Relaxed structures: Pmc21 AlGaN2(110) [wurtzite (10-10)] on Fdd2 Sr3As4(010)

3 cells of AlGaN2(110) on 2 of Sr3As4(010), with [1-10] along [001]; the film is strained by −2.6% and −4.7% in the plane and +2.5% along its normal. The learned potential PET-MAD placed the film on the substrate, for up to three pairs of terminations. DFT then relaxed up to 6 Å on each side of the interface, with the rest of the substrate held and the rest of the film rigid, and the same atoms of each slab alone.

The interface (42 Al, 40 As, 42 Ga, 84 N and 30 Sr atoms), relaxed in r2SCAN+rVV10:
238
Lattice="5.9836 0 0 0 14.8715 0 0 0 53.76" pbc="T T F"
As 4.449 4.974 6.527
As 1.458 12.41 6.527
Sr 1.485 3.936 6.624
Sr 4.477 11.372 6.624
As 2.946 1.295 7.745
As 5.938 8.73 7.745
As 5.949 6.245 8.015
As 2.958 13.681 8.015
Sr 2.995 7.372 8.092
Sr 0.003 14.808 8.092
As 1.413 2.442 9.358
Sr 4.375 3.7 9.435
As 4.405 9.878 9.358
Sr 1.383 11.135 9.435
Sr 2.82 0.04 10.943
Sr 5.812 7.476 10.943
As 2.868 6.129 11.011
As 5.86 13.565 11.011
As 4.502 2.44 12.38
Sr 1.504 3.718 12.422
As 1.51 9.876 12.38
Sr 4.495 11.154 12.422
As 4.502 4.996 12.464
As 1.51 12.432 12.464
As 2.882 1.277 13.848
As 5.874 8.713 13.848
Sr 2.841 7.404 13.905
Sr 5.833 14.84 13.905
Sr 4.337 3.686 15.412
Sr 1.345 11.122 15.412
As 1.387 4.995 15.468
As 4.378 12.431 15.468
Sr 3 0 16.895
As 0.014 1.278 16.852
As 3.006 6.158 16.937
Sr 0.008 7.436 16.895
As 3.006 8.714 16.852
As 0.014 13.593 16.937
As 4.378 2.441 18.321
As 1.387 9.877 18.321
Sr 1.345 3.75 18.377
Sr 4.337 11.186 18.377
Sr 5.833 0.032 19.885
As 5.874 6.159 19.941
Sr 2.841 7.468 19.885
As 2.882 13.595 19.941
As 1.51 2.44 21.325
As 4.502 9.876 21.325
Sr 4.495 3.718 21.367
As 1.51 4.996 21.41
Sr 1.504 11.154 21.367
As 4.502 12.432 21.41
Sr 2.823 14.832 22.684
As 5.817 1.407 22.755
As 2.913 8.663 22.79
Sr 5.793 7.392 23.117
Sr 4.409 10.988 24.32
As 1.44 12.3 24.311
Sr 1.415 3.782 24.56
As 4.565 5.061 25.09
Sr 5.95 14.771 25.319
As 2.905 1.041 25.537
As 3.204 13.502 25.488
As 0.073 8.716 26.151
As 5.938 6.27 26.863
Sr 3.052 7.799 27.001
As 4.757 10.537 27.33
As 1.514 1.515 27.48
Sr 4.393 3.036 27.483
Sr 1.433 12.318 27.611
Ga 2.774 0.329 29.46
N 2.933 3.453 29.548
N 5.794 3.538 29.513
N 2.895 8.253 29.479
N 2.863 13.316 29.466
N 5.87 13.357 29.468
Al 5.853 5.356 29.579
N 5.825 8.362 29.601
Ga 2.966 10.114 29.592
Al 5.793 10.144 29.599
Al 5.898 0.268 29.657
Ga 2.865 5.232 29.858
N 4.364 1.016 30.342
Ga 1.338 2.878 30.417
N 1.367 10.834 30.401
Al 4.367 12.768 30.364
Al 4.396 2.884 30.513
N 4.409 5.965 30.534
Ga 1.354 7.831 30.489
Al 4.377 7.809 30.485
N 4.391 10.907 30.539
Ga 1.378 12.79 30.532
N 1.33 0.955 30.592
N 1.313 5.903 30.576
N 4.394 13.32 32.225
Ga 4.35 0.358 32.264
N 4.392 3.391 32.31
N 1.336 3.468 32.313
N 1.352 8.445 32.34
N 4.376 8.356 32.301
Al 1.378 10.292 32.302
Ga 4.363 10.274 32.344
N 1.346 13.389 32.349
Al 1.371 0.375 32.361
Al 1.353 5.315 32.375
Ga 4.377 5.31 32.367
N 2.852 0.924 33.32
N 5.864 0.986 33.259
Ga 2.85 2.848 33.295
Al 5.869 2.839 33.272
N 2.836 5.879 33.33
N 5.886 5.967 33.287
Ga 2.859 7.812 33.302
Al 5.861 7.829 33.264
N 2.832 10.851 33.324
N 5.899 10.916 33.259
Ga 2.885 12.773 33.286
Al 5.847 12.773 33.257
Al 2.872 0.377 35.122
Ga 5.861 0.368 35.089
N 5.888 3.399 35.059
N 2.839 3.476 35.119
Al 2.872 5.334 35.122
Ga 5.861 5.325 35.089
N 2.839 8.433 35.119
N 5.888 8.356 35.059
Al 2.872 10.291 35.122
Ga 5.861 10.283 35.089
N 5.888 13.313 35.059
N 2.839 13.39 35.119
N 4.344 0.931 36.115
N 1.394 0.986 36.056
Al 1.371 2.847 36.053
Ga 4.366 2.855 36.083
N 1.394 5.944 36.056
N 4.344 5.888 36.115
Al 1.371 7.804 36.053
Ga 4.366 7.813 36.083
N 4.344 10.845 36.115
N 1.394 10.901 36.056
Al 1.371 12.761 36.053
Ga 4.366 12.77 36.083
N 1.403 3.399 37.846
N 1.403 8.356 37.846
N 1.403 13.313 37.846
Ga 1.376 0.368 37.877
Al 4.37 0.377 37.91
N 4.337 3.476 37.906
Ga 1.376 5.325 37.877
Al 4.37 5.334 37.91
N 4.337 8.433 37.906
Ga 1.376 10.283 37.877
Al 4.37 10.291 37.91
N 4.337 13.39 37.906
N 2.893 0.986 38.844
Al 2.869 2.847 38.841
N 2.893 5.944 38.844
Al 2.869 7.804 38.841
N 2.893 10.901 38.844
Al 2.869 12.761 38.841
N 5.842 0.931 38.903
Ga 5.864 2.855 38.871
N 5.842 5.888 38.903
Ga 5.864 7.813 38.871
N 5.842 10.845 38.903
Ga 5.864 12.77 38.871
N 2.901 3.399 40.634
N 2.901 8.356 40.634
N 2.901 13.313 40.634
Ga 2.874 0.368 40.665
Al 5.869 0.377 40.697
N 5.835 3.476 40.694
Ga 2.874 5.325 40.665
Al 5.869 5.334 40.697
N 5.835 8.433 40.694
Ga 2.874 10.283 40.665
Al 5.869 10.291 40.697
N 5.835 13.39 40.694
N 4.391 0.986 41.631
Al 4.367 2.847 41.629
N 4.391 5.944 41.631
Al 4.367 7.804 41.629
N 4.391 10.901 41.631
Al 4.367 12.761 41.629
N 1.357 0.931 41.691
Ga 1.379 2.855 41.658
N 1.357 5.888 41.691
Ga 1.379 7.813 41.658
N 1.357 10.845 41.691
Ga 1.379 12.77 41.658
N 4.395 3.409 43.419
N 4.395 8.366 43.419
N 4.395 13.323 43.419
Al 1.378 0.383 43.491
Ga 4.374 0.381 43.467
N 1.353 3.48 43.474
Al 1.378 5.34 43.491
Ga 4.374 5.338 43.467
N 1.353 8.437 43.474
Al 1.378 10.297 43.491
Ga 4.374 10.295 43.467
N 1.353 13.394 43.474
N 5.895 0.99 44.426
Ga 2.873 2.828 44.397
Al 5.866 2.837 44.374
N 5.895 5.947 44.426
Ga 2.873 7.785 44.397
Al 5.866 7.795 44.374
N 5.895 10.905 44.426
Ga 2.873 12.742 44.397
Al 5.866 12.752 44.374
N 2.85 0.916 44.485
N 2.85 5.873 44.485
N 2.85 10.83 44.485
N 5.889 3.429 46.193
N 5.889 8.386 46.193
N 5.889 13.343 46.193
Al 2.863 0.378 46.347
Ga 5.881 0.387 46.326
N 2.848 3.483 46.269
Al 2.863 5.335 46.347
Ga 5.881 5.344 46.326
N 2.848 8.44 46.269
Al 2.863 10.293 46.347
Ga 5.881 10.302 46.326
N 2.848 13.397 46.269
Al 1.374 2.709 46.962
Ga 4.369 2.678 46.976
Ga 4.369 7.635 46.976
Al 1.374 7.666 46.962
Al 1.374 12.623 46.962
Ga 4.369 12.592 46.976
N 1.41 0.98 47.231
N 1.41 5.937 47.231
N 1.41 10.894 47.231
N 4.345 0.902 47.251
N 4.345 5.859 47.251
N 4.345 10.817 47.251

The strained slab of Pmc21 AlGaN2(110) [wurtzite (10-10)] alone (42 Al, 42 Ga and 84 N atoms), relaxed in r2SCAN+rVV10:
168
Lattice="5.9836 0 0 0 14.8715 0 0 0 32" pbc="T T F"
N 2.889 3.399 7.121
N 5.824 3.482 7.137
N 2.889 8.356 7.121
N 5.824 8.439 7.137
N 2.889 13.313 7.121
N 5.824 13.397 7.137
Ga 2.866 0.221 7.378
Al 5.859 0.252 7.413
Ga 2.866 5.178 7.378
Al 5.86 5.209 7.413
Ga 2.866 10.135 7.378
Al 5.859 10.166 7.413
Ga 1.353 2.882 8.041
Al 4.371 2.876 8.019
Ga 1.353 7.839 8.041
Al 4.371 7.834 8.019
Ga 1.353 12.796 8.041
Al 4.371 12.791 8.019
N 4.383 1.026 8.104
N 4.383 5.983 8.104
N 4.383 10.94 8.104
N 1.349 0.965 8.184
N 1.349 5.923 8.184
N 1.349 10.88 8.184
N 4.387 3.408 9.888
N 1.34 3.488 9.948
N 1.34 8.445 9.948
N 4.387 8.365 9.888
N 4.387 13.322 9.888
N 1.34 13.402 9.948
Al 1.373 0.377 9.999
Ga 4.361 0.362 9.971
Al 1.373 5.334 9.999
Ga 4.361 5.32 9.971
Al 1.373 10.291 9.999
Ga 4.361 10.277 9.971
N 5.881 1.013 10.898
Ga 2.861 2.873 10.905
Al 5.858 2.873 10.88
N 5.881 5.971 10.898
Ga 2.861 7.83 10.906
Al 5.858 7.83 10.88
N 5.881 10.928 10.898
Ga 2.861 12.788 10.905
Al 5.858 12.787 10.879
N 2.844 0.945 10.959
N 2.844 5.902 10.959
N 2.844 10.859 10.959
Al 2.869 0.389 12.748
Ga 5.858 0.38 12.715
N 5.886 3.411 12.684
N 2.836 3.488 12.744
Al 2.869 5.346 12.748
Ga 5.858 5.337 12.715
N 2.836 8.445 12.744
N 5.886 8.368 12.684
Al 2.869 10.303 12.748
Ga 5.858 10.295 12.715
N 5.886 13.325 12.684
N 2.836 13.403 12.744
N 4.341 0.943 13.741
N 1.392 0.999 13.681
Al 1.368 2.859 13.679
Ga 4.364 2.868 13.708
N 4.341 5.9 13.741
N 1.392 5.956 13.681
Al 1.368 7.816 13.679
Ga 4.364 7.825 13.708
N 1.392 10.913 13.681
N 4.341 10.857 13.741
Al 1.368 12.773 13.679
Ga 4.364 12.782 13.708
Ga 1.373 0.38 15.502
Al 4.368 0.389 15.535
N 1.4 3.411 15.472
N 4.335 3.488 15.532
Ga 1.373 5.337 15.502
Al 4.368 5.346 15.535
N 1.4 8.368 15.472
N 4.335 8.445 15.532
Ga 1.373 10.295 15.502
Al 4.368 10.303 15.535
N 1.4 13.325 15.472
N 4.335 13.403 15.532
N 5.84 0.943 16.528
N 2.89 0.999 16.469
Al 2.866 2.859 16.466
Ga 5.862 2.868 16.496
N 5.84 5.9 16.528
N 2.89 5.956 16.469
Al 2.866 7.816 16.466
Ga 5.862 7.825 16.496
N 2.89 10.913 16.469
N 5.84 10.857 16.528
Al 2.866 12.773 16.466
Ga 5.862 12.782 16.496
Ga 2.872 0.38 18.29
Al 5.866 0.389 18.323
N 2.899 3.411 18.26
N 5.833 3.488 18.32
Ga 2.872 5.337 18.29
Al 5.866 5.346 18.323
N 2.899 8.368 18.26
N 5.833 8.445 18.32
Ga 2.872 10.295 18.29
Al 5.866 10.303 18.323
N 2.899 13.325 18.26
N 5.833 13.403 18.32
N 1.355 0.943 19.316
N 4.389 0.999 19.257
Ga 1.377 2.868 19.284
Al 4.365 2.859 19.254
N 1.355 5.9 19.316
N 4.389 5.956 19.257
Ga 1.377 7.825 19.284
Al 4.365 7.816 19.254
N 1.355 10.857 19.316
N 4.389 10.913 19.257
Ga 1.377 12.782 19.284
Al 4.365 12.773 19.254
N 4.392 3.421 21.045
N 4.392 8.378 21.045
N 4.392 13.335 21.045
Al 1.376 0.395 21.116
Ga 4.371 0.393 21.092
N 1.351 3.492 21.1
Al 1.376 5.352 21.116
Ga 4.371 5.35 21.092
N 1.351 8.449 21.1
Al 1.376 10.309 21.116
Ga 4.371 10.307 21.092
N 1.351 13.406 21.1
Ga 2.87 2.84 22.022
Al 5.864 2.85 21.999
Ga 2.87 7.797 22.022
Al 5.864 7.807 21.999
Ga 2.87 12.754 22.022
Al 5.864 12.764 21.999
N 2.847 0.928 22.11
N 5.892 1.002 22.051
N 2.847 5.885 22.11
N 5.892 5.96 22.051
N 2.847 10.842 22.11
N 5.892 10.917 22.051
N 5.886 3.441 23.818
N 5.886 8.398 23.818
N 5.886 13.355 23.818
N 2.845 3.495 23.894
N 2.845 8.452 23.894
N 2.845 13.409 23.894
Al 2.86 0.39 23.973
Ga 5.878 0.399 23.951
Al 2.86 5.348 23.973
Ga 5.878 5.356 23.951
Al 2.86 10.305 23.973
Ga 5.878 10.314 23.951
Al 1.372 2.721 24.587
Ga 4.366 2.69 24.602
Ga 4.366 7.647 24.602
Al 1.372 7.678 24.587
Al 1.372 12.635 24.587
Ga 4.366 12.604 24.602
N 4.342 0.915 24.876
N 1.408 0.992 24.857
N 1.408 5.949 24.857
N 4.342 5.872 24.876
N 4.342 10.829 24.876
N 1.408 10.906 24.857
